Relaxed crystal structures

CeCoB4 (Pbam), relaxed in r2SCAN:
{"group": "Pbam", "cell": {"a": 5.948, "b": 11.538, "c": 3.494}, "sites": [["Ce", "4g", 0.1279, 0.1502, 0], ["Co", "4g", 0.1347, 0.4109, 0], ["B", "4h", 0.281, 0.3162, 0.5], ["B", "4h", 0.3592, 0.4663, 0.5], ["B", "4h", 0.3893, 0.0454, 0.5], ["B", "4h", 0.477, 0.1892, 0.5]]}

CeCoB4 (I4/mmm), relaxed in r2SCAN:
{"group": "I4/mmm", "cell": {"a": 7.6, "c": 8.489}, "sites": [["Ce", "4d", 0, 0.5, 0.25], ["Ce", "4e", 0, 0, 0.2909], ["Co", "8i", 0.2281, 0, 0], ["B", "16l", 0.2239, 0.3883, 0], ["B", "16m", 0.2308, 0.2308, 0.1504]]}

CeMnFeB6 (Imm2), relaxed in r2SCAN:
{"group": "Imm2", "cell": {"a": 3.104, "b": 6.409, "c": 8.287}, "sites": [["Ce", "2a", 0, 0, 0], ["Mn", "2b", 0, 0.5, 0.1572], ["Fe", "2b", 0, 0.5, 0.8469], ["B", "4d", 0, 0.1429, 0.5015], ["B", "4d", 0, 0.236, 0.3057], ["B", "4d", 0, 0.2363, 0.6976]]}

CeMnFeB6 (Imm2), no spin, relaxed in r2SCAN:
{"group": "Imm2", "cell": {"a": 3.124, "b": 6.259, "c": 8.212}, "sites": [["Ce", "2a", 0, 0, 0], ["Mn", "2b", 0, 0.5, 0.1571], ["Fe", "2b", 0, 0.5, 0.8469], ["B", "4d", 0, 0.141, 0.5008], ["B", "4d", 0, 0.2344, 0.3038], ["B", "4d", 0, 0.2381, 0.6976]]}

Ce2Fe6Be11 (R-3m), relaxed in r2SCAN:
{"group": "R-3m", "cell": {"a": 8.118, "c": 11.232}, "sites": [["Ce", "6c", 0, 0, 0.3538], ["Be", "6c", 0, 0, 0.0952], ["Be", "9d", 0.5, 0, 0.5], ["Be", "18f", 0.2715, 0, 0], ["Fe", "18h", 0.5064, 0.4936, 0.1485]]}

CeFe2BeB5 (Imm2), relaxed in r2SCAN:
{"group": "Imm2", "cell": {"a": 3.073, "b": 8.476, "c": 6.51}, "sites": [["Ce", "2a", 0, 0, 0], ["Fe", "4d", 0, 0.1591, 0.499], ["Be", "2b", 0, 0.5, 0.1433], ["B", "2b", 0, 0.5, 0.8532], ["B", "4d", 0, 0.2936, 0.2358], ["B", "4d", 0, 0.3066, 0.7631]]}

CeCrCoB6 (Imm2), relaxed in r2SCAN:
{"group": "Imm2", "cell": {"a": 3.107, "b": 6.349, "c": 8.265}, "sites": [["Ce", "2a", 0, 0, 0], ["Cr", "2b", 0, 0.5, 0.1608], ["Co", "2b", 0, 0.5, 0.8478], ["B", "4d", 0, 0.1408, 0.5018], ["B", "4d", 0, 0.2338, 0.3062], ["B", "4d", 0, 0.24, 0.6981]]}

Ce2Mn3CoB12 (Pmm2), relaxed in r2SCAN:
{"group": "Pmm2", "cell": {"a": 3.115, "b": 6.393, "c": 8.257}, "sites": [["Ce", "1a", 0, 0, 0], ["Ce", "1d", 0.5, 0.5, 0.5013], ["Mn", "1b", 0, 0.5, 0.1572], ["Co", "1b", 0, 0.5, 0.846], ["Mn", "1c", 0.5, 0, 0.6584], ["Mn", "1c", 0.5, 0, 0.3467], ["B", "2g", 0, 0.1423, 0.5028], ["B", "2g", 0, 0.2346, 0.3046], ["B", "2g", 0, 0.2376, 0.6988], ["B", "2h", 0.5, 0.3604, 0.0005], ["B", "2h", 0.5, 0.2665, 0.8059], ["B", "2h", 0.5, 0.2642, 0.1979]]}

CeReRuB6 (Imm2), relaxed in r2SCAN:
{"group": "Imm2", "cell": {"a": 3.225, "b": 6.601, "c": 8.538}, "sites": [["Ce", "2a", 0, 0, 0], ["Re", "2b", 0, 0.5, 0.1607], ["Ru", "2b", 0, 0.5, 0.8412], ["B", "4d", 0, 0.1499, 0.4993], ["B", "4d", 0, 0.2372, 0.3072], ["B", "4d", 0, 0.2448, 0.6901]]}

CeFeAl3Si (P21/m), relaxed in r2SCAN:
{"group": "P2_1/m", "cell": {"a": 4.189, "b": 6.438, "c": 7.933, "beta": 104.05}, "sites": [["Ce", "2e", 0.3997, 0.25, 0.7763], ["Fe", "2e", 0.6853, 0.25, 0.4398], ["Al", "2a", 0, 0, 0], ["Al", "4f", 0.1637, 0.0511, 0.3743], ["Si", "2e", 0.5702, 0.25, 0.1531]]}

CeFeAl3Si (Cmcm), no spin, relaxed in r2SCAN:
{"group": "Cmcm", "cell": {"a": 4.083, "b": 15.197, "c": 6.553}, "sites": [["Ce", "4c", 0, 0.3855, 0.25], ["Fe", "4c", 0, 0.7221, 0.25], ["Al", "4a", 0, 0, 0], ["Al", "8f", 0, 0.1903, 0.0535], ["Si", "4c", 0, 0.5786, 0.25]]}

CeMnFeB6 (Pmmm), relaxed in r2SCAN:
{"group": "Pmmm", "cell": {"a": 3.101, "b": 6.4, "c": 8.282}, "sites": [["Ce", "1a", 0, 0, 0], ["Ce", "1h", 0.5, 0.5, 0.5], ["Mn", "2r", 0, 0.5, 0.1557], ["Fe", "2s", 0.5, 0, 0.3446], ["B", "2n", 0, 0.1417, 0.5], ["B", "2o", 0.5, 0.3569, 0], ["B", "4u", 0, 0.2364, 0.3045], ["B", "4v", 0.5, 0.2642, 0.1963]]}

CeMnFeB6 (Pbam), relaxed in r2SCAN:
{"group": "Pbam", "cell": {"a": 8.82, "b": 11.239, "c": 3.43}, "sites": [["Ce", "4g", 0.819, 0.0853, 0], ["Mn", "4g", 0.4442, 0.1267, 0], ["Fe", "4g", 0.1425, 0.1838, 0], ["B", "4h", 0.0579, 0.0714, 0.5], ["B", "4h", 0.257, 0.0845, 0.5], ["B", "4h", 0.2932, 0.2348, 0.5], ["B", "4h", 0.1253, 0.3177, 0.5], ["B", "4h", 0.4825, 0.2845, 0.5], ["B", "4h", 0.0932, 0.475, 0.5]]}

CeMnFeB6 (C2/m), relaxed in r2SCAN:
{"group": "C2/m", "cell": {"a": 8.848, "b": 6.41, "c": 6.208, "beta": 110.51}, "sites": [["Ce", "4i", -0.0005, 0, 0.2493], ["Mn", "4i", 0.6549, 0, 0.8273], ["Fe", "4i", 0.6554, 0, 0.3278], ["B", "4g", 0, 0.3574, 0], ["B", "4h", 0, 0.3568, 0.5], ["B", "8j", 0.3037, 0.236, 0.4012], ["B", "8j", 0.3044, 0.2364, 0.903]]}

CeCoB4 (Cmmm), relaxed in r2SCAN:
{"group": "Cmmm", "cell": {"a": 7.326, "b": 9.377, "c": 3.492}, "sites": [["Ce", "4i", 0, 0.3001, 0], ["Co", "4g", 0.1784, 0, 0], ["B", "4j", 0, 0.0896, 0.5], ["B", "4h", 0.3694, 0, 0.5], ["B", "8q", 0.2219, 0.1541, 0.5]]}

CeCoB4 (P4/mmm), relaxed in r2SCAN:
{"group": "P4/mmm", "cell": {"a": 4.222, "c": 3.427}, "sites": [["Ce", "1a", 0, 0, 0], ["Co", "1c", 0.5, 0.5, 0], ["B", "4o", 0.2031, 0.5, 0.5]]}

CeRuB4 (P4/mmm), relaxed in r2SCAN:
{"group": "P4/mmm", "cell": {"a": 4.232, "c": 3.732}, "sites": [["Ce", "1a", 0, 0, 0], ["Ru", "1c", 0.5, 0.5, 0], ["B", "4o", 0.2014, 0.5, 0.5]]}
